Relaxed surfaces of NaBiTeO6 (P312)

Miller indices refer to the conventional cell with roughly a = 5.4 Å, c = 5.0 Å. A slab's termination, or an adsorbate's site, needn't be the most stable one. Unless it was free, the lattice is the bulk crystal's, which may come from another functional.

A (0001) slab (6 Bi, 6 Na, 36 O and 6 Te atoms), relaxed in r2SCAN+rVV10:
54
Lattice="5.3643 0 0 0 9.2912 0 0 0 29.7867" pbc="T T F"
Na 0.021 9.272 7.791
O 1.737 2.779 8.716
O 2.05 0.079 8.759
O 4.26 1.674 8.758
O 4.704 4.777 8.777
O 1.56 6.404 8.774
O 4.441 7.512 8.814
Bi 0.005 3.12 9.85
Te 2.672 1.554 9.873
Te 0.007 6.19 9.903
Bi 2.675 7.722 9.943
O 3.372 0.121 10.991
O 1.071 1.66 10.97
O 3.578 2.879 10.954
O 0.722 4.751 10.995
O 3.781 6.299 11.02
O 0.882 7.523 11.033
Na 5.36 0.018 12.404
Na 2.686 4.629 12.392
O 1.99 0.107 13.788
O 4.269 1.674 13.784
O 1.777 2.865 13.784
O 4.671 4.758 13.789
O 1.599 6.311 13.794
O 4.468 7.519 13.794
Te 2.679 1.55 14.892
Bi 5.361 3.098 14.891
Te 0.004 6.195 14.895
Bi 2.685 7.744 14.896
O 3.375 0.113 15.997
O 1.083 1.665 15.993
O 3.578 2.873 15.993
O 0.692 4.752 15.999
O 3.777 6.32 16.003
O 0.905 7.511 16.002
Na 2.686 4.664 17.382
Na 5.361 9.274 17.394
O 1.96 0.106 18.792
O 4.265 1.653 18.766
O 1.8 2.877 18.754
O 4.675 4.767 18.796
O 1.611 6.306 18.817
O 4.469 7.525 18.833
Bi 0.007 3.077 19.844
Te 2.675 1.544 19.884
Te 0.01 6.199 19.914
Bi 2.677 7.765 19.937
O 3.343 0.132 21.01
O 1.123 1.759 21.012
O 3.605 2.867 20.973
O 0.632 4.724 21.028
O 3.786 6.32 21.029
O 0.945 7.425 21.07
Na 2.662 4.627 21.995

A (0001) slab (10 Bi, 10 Na, 60 O and 10 Te atoms), relaxed in r2SCAN+rVV10 with the first 32 atoms held:
90
Lattice="5.3643 0 0 0 9.2912 0 0 0 39.7645" pbc="T T F"
O 3.376 0.109 15.997
O 1.089 1.668 15.997
O 3.582 2.869 15.997
O 0.693 4.754 15.997
O 3.771 6.313 15.997
O 0.9 7.514 15.997
Na 0 0 17.388
Na 2.682 4.646 17.388
O 1.989 0.109 18.778
O 4.276 1.668 18.778
O 1.782 2.869 18.778
O 4.671 4.754 18.778
O 1.593 6.313 18.778
O 4.464 7.514 18.778
Te 2.682 1.549 19.882
Bi 0 3.097 19.882
Te 0 6.194 19.882
Bi 2.682 7.743 19.882
O 3.376 0.109 20.986
O 1.089 1.668 20.986
O 3.582 2.869 20.986
O 0.693 4.754 20.986
O 3.771 6.313 20.986
O 0.9 7.514 20.986
Na 0 0 22.377
Na 2.682 4.646 22.377
O 1.989 0.109 23.767
O 4.276 1.668 23.767
O 1.782 2.869 23.767
O 4.671 4.754 23.767
O 1.593 6.313 23.767
O 4.464 7.514 23.767
Na 0.021 9.272 7.795
O 1.738 2.779 8.718
O 2.051 0.078 8.76
O 4.261 1.675 8.759
O 4.703 4.777 8.78
O 1.56 6.403 8.777
O 4.442 7.511 8.816
Te 2.673 1.553 9.875
Bi 0.006 3.119 9.852
Te 0.007 6.189 9.905
Bi 2.675 7.722 9.944
O 3.372 0.121 10.993
O 1.072 1.66 10.971
O 3.578 2.879 10.957
O 0.721 4.75 10.998
O 3.781 6.299 11.022
O 0.883 7.523 11.034
Na 5.361 0.017 12.405
Na 2.686 4.628 12.393
O 1.99 0.108 13.788
O 4.273 1.672 13.787
O 1.78 2.865 13.788
O 4.671 4.755 13.789
O 1.596 6.311 13.791
O 4.465 7.517 13.79
Te 2.681 1.548 14.894
Bi 5.364 3.098 14.893
Te 0.001 6.195 14.893
Bi 2.683 7.742 14.894
Te 2.681 1.549 24.872
Bi 5.363 3.096 24.871
Te 0.001 6.194 24.871
Bi 2.683 7.744 24.871
O 3.375 0.109 25.975
O 1.086 1.665 25.974
O 3.581 2.872 25.974
O 0.692 4.754 25.976
O 3.773 6.318 25.977
O 0.902 7.511 25.977
Na 2.686 4.663 27.36
Na 5.361 9.274 27.372
O 4.266 1.653 28.742
O 1.799 2.877 28.73
O 1.961 0.105 28.767
O 4.674 4.767 28.772
O 1.61 6.305 28.793
O 4.468 7.524 28.808
Bi 0.007 3.076 29.821
Te 2.675 1.544 29.859
Te 0.01 6.199 29.89
Bi 2.677 7.765 29.913
O 3.605 2.866 30.949
O 3.343 0.131 30.985
O 1.123 1.757 30.988
O 0.631 4.724 31.004
O 3.786 6.321 31.005
O 0.945 7.425 31.046
Na 2.661 4.627 31.97
